Relaxed structures from a DFT study of these cases:
- an O vacancy with 2 N in place of 2 O beside it near the interface of amorphous Al2O3 on amorphous InGaZnO4
- an O vacancy near the interface of amorphous Al2O3 on amorphous InGaZnO4

They can include metastable forms and reference structures, such as a clean host or a free molecule. Learned potentials proposed many of the starting structures, and made any amorphous part.

A periodic cell (Al52Ga20In20N2O155Zn20, charge +3, net moment 1 μB), relaxed in r2SCAN:
269
Lattice="11 0 0 0 11 0 0 0 25.6374" pbc="T T T"
O 7.572 9.5 0.198
O 0.273 9.913 0.207
Ga 8.305 3.739 0.314
In 2.566 3.949 0.527
Zn 6.999 0.275 0.75
Zn 3.573 0.535 0.706
O 5.684 7.194 0.673
In 9.399 9.097 1.041
Ga 5.681 5.299 1.086
O 8.969 5.32 1.072
In 3.566 7.513 1.111
O 1.387 7.726 1.147
O 5.815 3.237 1.167
In 10.942 6.138 1.168
O 3.829 5.388 1.344
O 9.093 2.656 1.613
O 0.395 0.959 1.73
O 3.09 2.178 1.687
Zn 10.995 2.893 1.651
O 3.288 9.864 1.696
Zn 1.412 9.655 1.842
O 0.939 4.485 2.151
O 5.777 0.294 2.375
O 8.709 10.649 2.393
O 9.587 7.547 2.509
Ga 5.706 2.131 2.56
O 6.373 5.575 2.865
Zn 8.407 5.818 2.92
Ga 10.286 0.334 3.041
O 4.26 7.712 3.121
Ga 2.811 2.033 3.479
Zn 8.803 2.917 3.5
O 0.296 9.735 3.462
In 4.172 9.896 3.592
O 0.971 6.702 3.704
O 7.095 2.142 3.797
O 4.555 2.716 3.908
Zn 4.947 4.728 3.959
Ga 1.279 4.87 3.978
Ga 10.647 7.97 3.962
In 7.3 10.935 4.093
O 9.343 4.585 4.241
Zn 2.798 7.111 4.232
O 1.518 3.008 4.273
In 5.993 7.349 4.315
O 2.854 0.45 4.443
O 10.017 1.474 4.454
O 5.936 9.427 4.542
O 3.157 5.19 4.572
O 7.897 6.934 4.987
O 2.834 8.835 5.102
Zn 1.407 10.12 5.051
O 8.679 10.032 5.418
Ga 5.806 2.495 5.454
O 6.187 4.314 5.508
Zn 0.124 2.907 5.623
O 10.619 8.141 5.763
O 0.837 4.904 5.945
In 8.267 5.038 5.946
O 6.699 0.978 5.95
O 5.016 6.844 6.154
In 9.648 0.539 6.413
In 2.8 4.119 6.424
Zn 2.896 0.958 6.573
O 4.235 2.426 6.555
In 8.618 8.245 6.567
Zn 0.274 6.559 6.744
O 0.635 10.735 6.704
In 3.761 8.286 6.9
O 9.754 2.616 7.02
O 1.577 2.45 7.053
O 4.16 10.458 7.154
Zn 5.642 5.408 7.38
O 9.372 6.349 7.382
O 1.679 7.727 7.642
In 6.38 10.84 7.618
O 7.423 4.461 7.796
O 7.037 8.841 7.823
Ga 0.721 9.321 7.892
O 4.008 4.526 8.088
O 8.44 0.434 8.159
In 8.098 2.583 8.488
Ga 4.415 2.7 8.511
O 6.092 1.874 8.61
In 0.276 2.984 8.639
O 10.078 9.106 8.752
Zn 8.519 5.582 9.015
O 4.131 8.417 8.969
Ga 3.82 10.363 9.005
O 3.345 1.239 9.161
O 1.93 9.892 9.245
O 5.951 6.126 9.335
O 9.511 3.879 9.56
In 6.206 8.173 9.62
Zn 2.299 7.861 9.703
O 10.882 1.273 9.784
O 5.604 10.39 9.797
O 1.684 3.793 9.935
In 9.346 10.932 10.013
Zn 1.621 0.592 10.074
Ga 9.966 7.941 10.243
O 8.341 7.028 10.336
O 4.597 3.38 10.393
Ga 4.733 5.234 10.357
O 0.564 7.099 10.448
Zn 6.149 1.364 10.509
O 8.1 1.589 10.592
O 3.245 6.39 10.697
Ga 2.919 2.936 11.112
In 1.351 5.382 11.322
O 9.723 9.401 11.434
In 9.364 3.006 11.524
O 2.204 1.372 11.73
O 3.121 9.146 11.73
Zn 4.689 10.255 11.774
O 5.713 8.454 11.932
Zn 7.506 6.201 12.044
O 5.256 1.009 12.115
Ga 4.151 7.34 12.079
O 5.368 5.777 12.166
O 10.81 4.333 12.259
O 2.756 4.216 12.43
O 7.972 4.362 12.435
O 10.144 1.4 12.804
Ga 0.99 1.297 13.08
Ga 9.706 8.862 13.215
O 8.168 7.725 13.286
Ga 2.154 9.032 13.317
Zn 4.296 4.558 13.476
O 3.112 7.318 13.563
O 0.434 8.127 13.596
Ga 6.584 8.655 13.63
Ga 6.136 1.176 13.722
Al 0.133 4.111 13.947
O 1.423 10.716 13.889
N 5.118 2.856 14.091
Al 7.995 3.97 14.129
O 7.662 2.209 14.201
N 6.576 10.429 14.193
O 1.014 2.646 14.324
O 1.06 5.505 14.422
O 9.527 9.965 14.652
In 9.394 1.088 14.806
O 9.608 3.944 14.865
O 7.362 5.406 15.03
Al 0.603 7.093 15.04
O 3.094 9.253 15.074
O 5.653 7.608 15.179
O 4.059 5.675 15.256
Al 3.689 7.561 15.286
Al 1.948 10.469 15.609
O 2.939 3.477 15.833
Al 2.216 5.122 15.839
Al 5.761 5.772 15.762
O 10.051 7.355 15.882
Al 7.044 10.191 15.896
Al 1.359 2.515 16.115
Al 8.456 6.544 16.145
O 2.04 6.959 16.159
O 2.257 1.018 16.293
O 7.908 8.532 16.27
Al 9.739 9.187 16.3
O 10.551 1.917 16.421
O 0.505 9.693 16.376
O 8.334 0.129 16.57
O 0.663 4.267 16.598
Al 9.867 3.605 16.725
O 5.634 4.338 16.912
O 5.626 9.799 16.874
Al 6.252 8.115 17.056
O 8.023 2.812 17.217
Al 4.02 3.689 17.178
O 8.93 5.138 17.199
O 6.85 6.438 17.271
O 4.208 7.723 17.318
Al 7.277 4.342 17.619
O 2.762 10.205 17.71
O 2.824 5.071 17.787
Al 7.96 1.212 17.919
Al 4.246 9.423 17.884
O 4.258 2.201 18.028
Al 2.681 1.083 18.137
O 1.537 2.502 18.14
Al 2.765 6.888 18.118
Al 1.04 9.624 18.069
O 10.12 9.114 18.425
Al 1.143 4.281 18.465
O 10.27 3.474 18.586
O 1.403 7.984 18.564
O 6.487 0.579 18.665
Al 10.914 1.803 18.83
O 6.731 8.442 18.786
O 0.838 0.165 18.913
O 0.181 5.748 18.866
O 9.343 0.907 18.958
Al 10.736 7.436 19.148
Al 9.483 5.022 19.234
Al 7.268 6.78 19.236
O 7.48 4.801 19.327
O 9.017 6.842 19.356
Al 5.147 1.576 19.482
O 4.575 9.392 19.658
Al 9.512 10.303 19.673
O 3.401 0.895 19.845
O 3.477 6.766 19.794
Al 6.4 9.974 19.83
O 1.889 4.227 20.231
O 5.949 6.392 20.369
O 6.009 2.846 20.469
O 8.023 10.142 20.526
O 0.478 1.883 20.567
Al 4.84 7.779 20.71
Al 0.992 0.159 20.788
Al 6.127 4.642 20.827
O 5.596 0.394 20.896
Al 2.956 5.486 20.869
O 2.158 9.786 20.886
O 9.756 4.677 20.97
O 0.146 7.479 20.963
Al 3.83 10.552 20.96
O 10.504 10.226 21.093
Al 1.376 3.041 21.456
O 6.184 8.803 21.474
O 4.321 4.597 21.602
Al 1.756 8.268 21.817
Al 6.587 1.676 21.852
Al 0.004 5.695 21.852
O 1.737 6.347 21.917
O 3.619 8.126 22.025
Al 7.587 9.617 22.169
O 8.254 2.329 22.25
O 7.17 4.864 22.314
Al 8.811 4.144 22.4
O 2.719 2.429 22.48
O 1.014 0.395 22.592
O 0.563 4.057 22.634
O 3.896 10.926 22.776
Al 4.126 3.408 22.932
Al 10.606 10.207 22.921
O 6.99 0.11 23.031
O 9.062 9.062 23.008
O 5.608 2.452 23.134
O 9.772 5.964 23.087
Al 2.489 0.845 23.335
O 0.774 8.805 23.274
O 5.005 6.37 23.642
Al 6.579 5.75 23.748
Al 4.17 7.862 23.667
Al 9.259 7.457 23.806
Al 5.364 10.81 23.79
Al 8.7 1.705 23.878
O 9.992 0.521 24.185
O 9.345 3.535 24.156
O 7.564 7.164 24.218
Al 0.127 3.94 24.326
O 5.362 9.098 24.255
O 4.031 3.479 24.697
O 2.834 8.034 24.774
O 2.173 0.536 24.995
Al 5.704 2.656 25.03
Al 1.049 8.376 25.033
O 6.705 4.596 25.111
O 5.212 0.817 25.25
O 7.513 1.973 25.188
O 1.002 5.175 25.196
O 10.268 7.661 25.244
Al 6.556 8.226 25.237
O 0.6 2.581 25.335
Al 0.456 0.749 25.502

A periodic cell (Al52Ga20In20N2O155Zn20, charge +3, net moment 1 μB), relaxed in r2SCAN:
269
Lattice="11 0 0 0 11 0 0 0 25.6374" pbc="T T T"
Ga 8.289 3.728 0.113
O 7.607 9.477 0.203
O 0.29 9.901 0.231
In 2.618 3.965 0.512
Zn 3.54 0.538 0.689
O 5.742 7.19 0.661
Zn 6.831 0.132 0.759
Ga 5.714 5.301 1.101
In 3.624 7.54 1.085
O 1.435 7.724 1.133
In 9.432 9.089 1.073
O 5.826 3.215 1.167
O 9.019 5.198 1.178
In 0.036 6.143 1.226
O 3.864 5.405 1.329
Zn 0.091 2.862 1.625
O 9.134 2.992 1.637
O 3.344 9.817 1.616
O 0.272 0.95 1.714
O 3.022 2.189 1.651
Zn 1.47 9.636 1.842
O 0.962 4.45 2.192
O 5.737 0.279 2.365
O 9.632 7.495 2.522
O 8.766 10.575 2.504
Ga 5.813 2.11 2.574
O 6.411 5.549 2.881
Zn 8.435 5.821 3.047
Ga 10.345 0.272 3.143
O 4.33 7.704 3.1
Ga 2.854 2.018 3.462
O 0.373 9.693 3.479
In 4.271 9.884 3.522
Zn 8.877 2.863 3.595
O 1.027 6.684 3.649
O 7.212 2.023 3.76
O 4.611 2.676 3.887
Zn 4.985 4.703 3.99
Ga 1.327 4.848 3.987
Ga 10.715 7.94 3.976
O 2.89 0.357 4.205
Zn 2.856 7.1 4.203
In 7.405 10.913 4.217
O 9.354 4.548 4.299
In 6.045 7.335 4.327
O 1.624 2.987 4.374
O 10.083 1.447 4.528
O 6.029 9.402 4.506
O 3.192 5.183 4.571
O 7.94 6.89 5.027
Zn 1.567 10.143 5.015
O 2.921 8.791 5.104
Ga 5.666 2.42 5.531
O 6.168 4.208 5.532
O 8.764 10.088 5.613
Zn 0.089 2.916 5.653
O 10.648 8.089 5.77
O 0.81 4.895 5.886
O 6.606 0.942 5.981
In 8.26 4.969 6.003
O 5.061 6.783 6.136
In 2.741 4.065 6.391
O 4.071 2.337 6.556
In 9.773 0.533 6.682
In 8.683 8.231 6.663
O 0.829 10.717 6.715
Zn 0.244 6.496 6.756
In 3.829 8.225 6.904
Zn 2.667 0.912 6.977
O 9.652 2.653 7.044
O 1.44 2.542 7.173
O 4.161 10.347 7.22
Zn 5.611 5.346 7.372
O 9.367 6.256 7.427
O 1.716 7.617 7.606
In 6.349 10.806 7.676
O 7.365 4.412 7.82
O 6.994 8.793 7.822
Ga 0.758 9.226 7.85
O 3.944 4.491 8.076
O 8.379 0.396 8.306
In 7.999 2.533 8.525
Ga 4.297 2.671 8.517
O 10.063 8.913 8.532
O 5.969 1.867 8.622
In 0.147 3.071 8.754
O 3.236 1.131 8.993
O 4.129 8.274 9.024
Zn 8.448 5.503 9.052
Ga 3.772 10.185 9.062
O 10.874 1.055 9.291
O 5.884 6.055 9.303
O 1.89 9.745 9.287
Zn 2.17 7.569 9.579
In 6.236 8.091 9.616
O 9.362 3.811 9.691
O 5.508 10.377 9.863
Zn 1.57 0.56 9.952
O 1.525 3.926 10.046
Ga 9.87 7.899 10.103
In 9.351 0.115 10.306
Ga 4.603 5.222 10.283
O 8.225 7.001 10.313
O 4.419 3.357 10.412
O 0.396 6.957 10.435
Zn 5.943 1.407 10.527
O 7.883 1.611 10.619
O 3.116 6.32 10.732
Ga 2.741 3.066 11.191
O 9.588 9.311 11.311
O 2.167 1.382 11.586
In 0.963 5.328 11.625
In 9.047 2.918 11.715
O 3.153 9.185 11.727
Zn 4.735 10.283 11.809
Ga 4.101 7.46 11.893
O 5.731 8.487 11.966
O 5.305 5.838 12.067
Zn 7.434 6.17 12.057
O 5.182 1.062 12.228
O 10.145 0.93 12.302
O 10.808 3.666 12.346
O 2.557 4.193 12.63
O 7.78 4.368 12.561
Ga 0.887 1.2 12.855
Ga 9.675 8.928 13.118
O 8.175 7.73 13.295
Ga 2.147 9.052 13.271
Zn 3.943 5.189 13.379
O 3.2 7.231 13.477
O 0.415 8.273 13.499
Ga 6.225 1.254 13.695
O 7.969 1.958 13.656
O 0.267 5.657 13.702
Ga 6.549 8.498 13.681
O 1.501 10.743 13.812
Al 10.944 3.975 14.121
Al 7.635 3.75 14.217
N 6.498 10.372 14.199
O 0.609 2.264 14.353
O 9.459 10.021 14.594
Al 0.446 7.001 14.746
In 9.605 1.147 14.776
N 5.826 2.76 14.835
O 9.334 3.654 14.958
O 7.333 5.386 15.038
O 3.089 9.213 14.994
O 5.692 7.628 15.205
O 4.102 5.681 15.309
Al 3.586 7.518 15.278
Al 1.971 10.468 15.545
O 3.021 3.432 15.748
O 1.9 6.784 15.704
O 9.964 7.34 15.736
Al 5.783 5.8 15.852
O 0.644 4.245 15.952
Al 7.035 10.329 15.961
Al 1.38 2.508 16.066
Al 2.369 5.061 16.056
Al 8.509 6.354 16.051
O 2.286 1.025 16.209
Al 9.784 9.12 16.197
O 8.164 0.535 16.333
Al 4.639 3.03 16.347
O 0.494 9.721 16.296
O 7.96 8.822 16.351
O 10.6 1.893 16.645
Al 9.795 3.545 16.769
O 5.59 9.79 16.827
O 5.644 4.385 17.005
Al 6.417 8.196 17.041
O 8.977 5.128 17.218
O 6.947 6.506 17.225
O 4.043 7.686 17.278
O 8.023 2.893 17.37
O 2.773 10.208 17.601
O 4.449 1.939 17.716
Al 7.269 4.414 17.704
O 2.534 5.243 17.809
Al 7.99 1.256 17.918
Al 4.22 9.374 17.851
Al 2.745 1.106 18.032
O 1.641 2.622 18.032
Al 1.041 9.65 18.003
Al 2.775 6.898 18.333
O 10.18 9.148 18.403
O 10.399 3.551 18.54
O 1.431 8.017 18.494
O 6.57 0.514 18.643
Al 10.973 1.81 18.65
Al 1.225 4.322 18.687
O 0.922 0.22 18.817
O 6.733 8.467 18.785
O 9.385 0.897 18.894
O 0.195 5.789 18.857
Al 9.547 5.099 19.236
Al 10.789 7.484 19.232
Al 7.318 6.841 19.298
O 9.047 6.905 19.343
Al 5.204 1.562 19.353
O 7.508 4.896 19.372
O 4.585 9.409 19.631
Al 9.531 10.309 19.639
O 3.489 0.948 19.736
Al 6.418 9.994 19.834
O 3.499 6.764 19.933
O 6.035 2.885 20.349
O 0.544 1.935 20.44
O 1.937 4.276 20.359
O 5.982 6.457 20.411
O 8.053 10.132 20.504
Al 0.996 0.212 20.723
Al 6.161 4.689 20.818
Al 4.858 7.823 20.757
O 2.158 9.841 20.849
O 5.651 0.436 20.878
O 9.824 4.726 20.947
O 0.222 7.522 20.945
Al 3.819 10.59 20.91
Al 2.996 5.516 21.086
O 10.509 10.314 21.055
Al 1.338 3.033 21.497
O 6.202 8.866 21.482
O 4.416 4.587 21.645
Al 6.602 1.788 21.732
Al 0.114 5.829 21.82
Al 1.73 8.213 21.78
O 3.635 8.243 22.018
Al 7.651 9.608 22.144
O 8.27 2.33 22.244
O 1.873 6.309 22.178
O 7.225 4.858 22.301
Al 8.922 4.195 22.409
O 1.005 0.471 22.542
O 2.727 2.445 22.484
O 0.488 4.014 22.649
O 3.918 10.975 22.734
Al 4.157 3.375 22.922
Al 10.647 10.214 22.862
O 9.839 6.026 23.037
O 9.104 9.063 22.981
O 7.121 0.119 23.085
O 5.632 2.398 23.104
Al 2.484 0.849 23.313
O 0.805 8.85 23.278
O 5.068 6.459 23.596
Al 4.176 7.919 23.644
Al 6.613 5.767 23.707
Al 5.39 10.847 23.729
Al 8.475 1.367 23.76
Al 9.32 7.475 23.788
O 9.957 0.453 24.147
O 9.33 3.719 24.176
O 7.623 7.157 24.21
O 5.405 9.141 24.234
Al 0.112 3.94 24.338
O 4.075 3.464 24.683
O 2.869 8.067 24.776
O 2.145 0.53 24.97
Al 5.711 2.633 25.037
Al 1.079 8.387 25.021
O 6.694 4.623 25.099
O 5.218 0.805 25.227
O 7.535 1.965 25.174
O 1.026 5.129 25.249
Al 6.586 8.215 25.194
O 0.526 2.541 25.317
O 10.288 7.637 25.271
Al 0.409 0.724 25.468

A periodic cell (Al52Ga20In20N2O155Zn20, charge +4), relaxed in r2SCAN:
269
Lattice="11 0 0 0 11 0 0 0 25.6374" pbc="T T T"
O 7.587 9.512 0.202
O 0.285 9.931 0.237
Ga 8.312 3.773 0.273
In 2.6 3.952 0.52
Zn 6.989 0.271 0.748
Zn 3.584 0.529 0.689
O 5.705 7.212 0.658
In 9.411 9.115 1.032
Ga 5.702 5.321 1.07
O 9.002 5.326 1.096
In 3.593 7.533 1.098
O 5.851 3.253 1.171
In 10.979 6.165 1.18
O 1.413 7.742 1.156
O 3.852 5.394 1.365
O 9.098 2.736 1.624
Zn 0.007 2.905 1.632
O 0.392 0.982 1.746
O 3.098 2.178 1.688
O 3.285 9.891 1.719
Zn 1.415 9.652 1.864
O 0.935 4.479 2.178
O 5.771 0.302 2.385
O 8.701 10.684 2.399
O 9.558 7.58 2.523
Ga 5.692 2.139 2.551
O 6.375 5.599 2.864
Zn 8.406 5.85 2.92
Ga 10.281 0.351 3.049
O 4.253 7.729 3.118
Ga 2.791 2.025 3.473
Zn 8.773 2.92 3.502
O 0.273 9.75 3.478
In 4.158 9.91 3.614
O 0.908 6.718 3.692
O 7.073 2.148 3.81
O 4.533 2.731 3.898
Zn 4.899 4.751 3.901
Ga 1.233 4.886 3.978
Ga 10.606 8.001 3.986
In 7.281 10.943 4.09
O 9.322 4.586 4.234
Zn 2.746 7.131 4.156
In 5.986 7.36 4.3
O 1.573 3.027 4.368
O 2.833 0.454 4.455
O 10.011 1.498 4.467
O 3.123 5.228 4.557
O 5.925 9.433 4.555
O 7.883 6.939 5.003
Zn 1.396 10.15 5.048
O 2.777 8.815 5.093
Ga 5.752 2.498 5.435
O 8.649 10.043 5.439
O 6.132 4.32 5.488
Zn 0.055 2.931 5.635
O 10.592 8.155 5.802
O 0.764 4.906 5.911
In 8.246 5.027 5.932
O 6.64 0.992 5.962
O 5.014 6.85 6.141
In 2.716 4.051 6.316
In 9.617 0.557 6.422
O 4.161 2.419 6.548
In 8.581 8.247 6.587
Zn 2.783 0.942 6.664
Zn 0.217 6.532 6.75
O 0.615 10.738 6.722
In 3.681 8.211 6.879
O 9.684 2.627 7.047
O 1.473 2.494 7.12
O 4.113 10.377 7.098
Zn 5.64 5.373 7.265
O 9.327 6.321 7.388
In 6.291 10.817 7.592
O 1.616 7.663 7.67
O 7.372 4.436 7.767
O 7 8.842 7.848
Ga 0.641 9.256 7.842
O 3.92 4.525 8.023
O 8.363 0.426 8.148
Ga 4.305 2.612 8.493
In 8.004 2.554 8.484
O 6 1.868 8.654
In 0.188 3.048 8.709
O 10.002 9.046 8.73
O 3.179 1.15 8.944
Ga 3.697 10.276 8.922
Zn 8.474 5.521 8.999
O 4.043 8.346 8.966
O 1.818 9.84 9.234
O 5.798 6.05 9.308
O 9.375 3.822 9.622
In 6.148 8.08 9.571
O 5.452 10.421 9.742
O 10.747 1.3 9.848
Ga 4.263 5.188 9.78
Zn 2.154 7.808 9.764
Zn 1.516 0.604 9.955
O 1.57 3.954 10
In 9.256 10.862 9.971
Ga 9.864 7.895 10.249
O 4.365 3.379 10.33
O 8.234 6.968 10.297
O 0.428 7.004 10.512
Zn 6.029 1.303 10.55
O 7.962 1.458 10.641
O 3.156 6.317 10.725
Ga 2.739 3.042 11.191
O 9.63 9.372 11.406
In 9.301 2.769 11.539
Zn 4.544 10.173 11.547
O 2.116 1.38 11.618
In 1.034 5.342 11.628
O 3.022 9.033 11.642
O 5.695 8.505 11.768
Ga 4.188 7.336 11.933
Zn 7.453 6.088 11.97
O 4.988 0.937 12.143
O 10.96 3.607 12.316
O 8.016 4.258 12.466
O 5.519 6.021 12.517
O 2.636 4.202 12.612
O 10.014 1.073 12.896
Ga 0.903 1.226 12.958
O 8.216 7.649 13.214
Ga 9.647 8.899 13.211
Ga 2.141 9 13.276
Zn 4.019 5.147 13.398
O 3.192 7.219 13.477
O 0.417 8.242 13.533
Ga 6.535 8.354 13.527
Ga 5.658 0.557 13.746
O 0.327 5.612 13.713
O 1.53 10.722 13.841
Al 0.105 3.912 14.102
N 6.679 10.143 14.069
Al 7.975 4.133 14.172
O 0.93 2.359 14.393
O 6.723 2.727 14.412
Al 0.516 6.959 14.767
O 9.496 9.861 14.795
N 5.672 2.162 14.877
O 9.438 3.472 14.874
In 9.767 0.97 14.975
O 7.498 5.582 15.004
O 3.181 9.225 14.967
O 5.691 7.579 15.194
O 4.135 5.667 15.341
Al 3.671 7.517 15.256
Al 2.079 10.469 15.563
O 1.979 6.805 15.727
O 3.091 3.452 15.799
Al 5.853 5.789 15.764
Al 7.235 10.07 15.782
O 10.144 7.289 15.855
O 0.684 4.253 16.011
Al 1.495 2.515 16.11
Al 2.434 5.092 16.094
O 2.42 1.027 16.242
Al 8.533 6.588 16.199
O 8.155 0.426 16.316
O 0.628 9.738 16.347
Al 4.628 2.961 16.439
O 8.025 8.478 16.366
Al 9.965 9.019 16.363
O 10.705 1.873 16.645
O 5.834 4.215 16.709
Al 9.882 3.551 16.756
O 5.745 9.766 16.794
O 8.995 5.125 17.138
Al 6.328 8.096 17.07
O 8.128 2.84 17.333
O 6.849 6.391 17.288
O 4.163 7.723 17.317
Al 7.351 4.372 17.642
O 2.883 10.212 17.64
O 4.485 1.948 17.826
O 2.609 5.262 17.845
Al 7.989 1.2 17.891
Al 4.364 9.435 17.857
Al 1.178 9.651 18.045
Al 2.777 1.092 18.114
O 1.695 2.627 18.053
Al 2.871 6.927 18.355
O 10.219 9.134 18.358
O 10.433 3.54 18.532
O 1.484 8.002 18.519
O 6.588 0.505 18.68
Al 0.002 1.803 18.669
Al 1.277 4.33 18.697
O 0.999 0.232 18.817
O 9.427 0.85 18.837
O 0.222 5.771 18.843
O 6.747 8.422 18.793
Al 9.568 5.076 19.221
Al 10.824 7.455 19.22
O 7.548 4.833 19.335
Al 7.321 6.784 19.285
O 9.063 6.883 19.252
Al 5.249 1.536 19.459
O 4.629 9.401 19.649
Al 9.556 10.29 19.639
O 3.498 0.945 19.812
Al 6.454 9.96 19.855
O 3.546 6.76 19.964
O 0.559 1.934 20.443
O 6.084 2.841 20.433
O 1.956 4.278 20.378
O 6.016 6.401 20.421
O 8.089 10.117 20.512
Al 1.043 0.213 20.732
Al 4.912 7.796 20.787
O 2.18 9.82 20.84
O 5.664 0.393 20.9
Al 6.19 4.638 20.854
O 9.839 4.766 20.941
O 0.214 7.514 20.947
Al 3.857 10.556 20.95
O 10.551 10.313 21.042
Al 3.022 5.514 21.106
Al 1.355 3.028 21.51
O 6.258 8.821 21.489
O 4.434 4.58 21.663
Al 6.665 1.698 21.842
Al 0.118 5.829 21.836
Al 1.746 8.226 21.785
O 3.662 8.254 22.028
O 8.33 2.37 22.25
O 1.876 6.32 22.176
Al 7.66 9.644 22.174
O 7.255 4.875 22.324
Al 8.947 4.226 22.405
O 1.039 0.485 22.535
O 2.736 2.465 22.514
O 0.471 4.008 22.647
O 3.933 10.978 22.76
Al 4.179 3.38 22.948
Al 10.662 10.251 22.872
O 7.062 0.139 23.031
O 9.129 9.097 23.002
O 5.659 2.426 23.138
O 9.831 5.984 23.082
Al 2.511 0.86 23.325
O 0.826 8.876 23.274
O 5.065 6.459 23.603
Al 6.623 5.784 23.722
Al 4.181 7.929 23.663
Al 9.314 7.484 23.787
Al 5.409 10.858 23.764
Al 8.738 1.729 23.875
O 10.043 0.551 24.18
O 9.36 3.571 24.213
O 7.616 7.192 24.21
O 5.392 9.15 24.252
Al 0.148 3.955 24.35
O 4.085 3.482 24.709
O 2.868 8.085 24.799
O 2.181 0.528 24.98
Al 5.742 2.655 25.037
Al 1.078 8.415 25.024
O 6.721 4.64 25.11
O 7.546 1.988 25.196
O 1.036 5.173 25.232
O 10.306 7.675 25.245
Al 6.577 8.244 25.21
O 5.24 0.828 25.258
O 0.634 2.591 25.355
Al 0.472 0.757 25.501
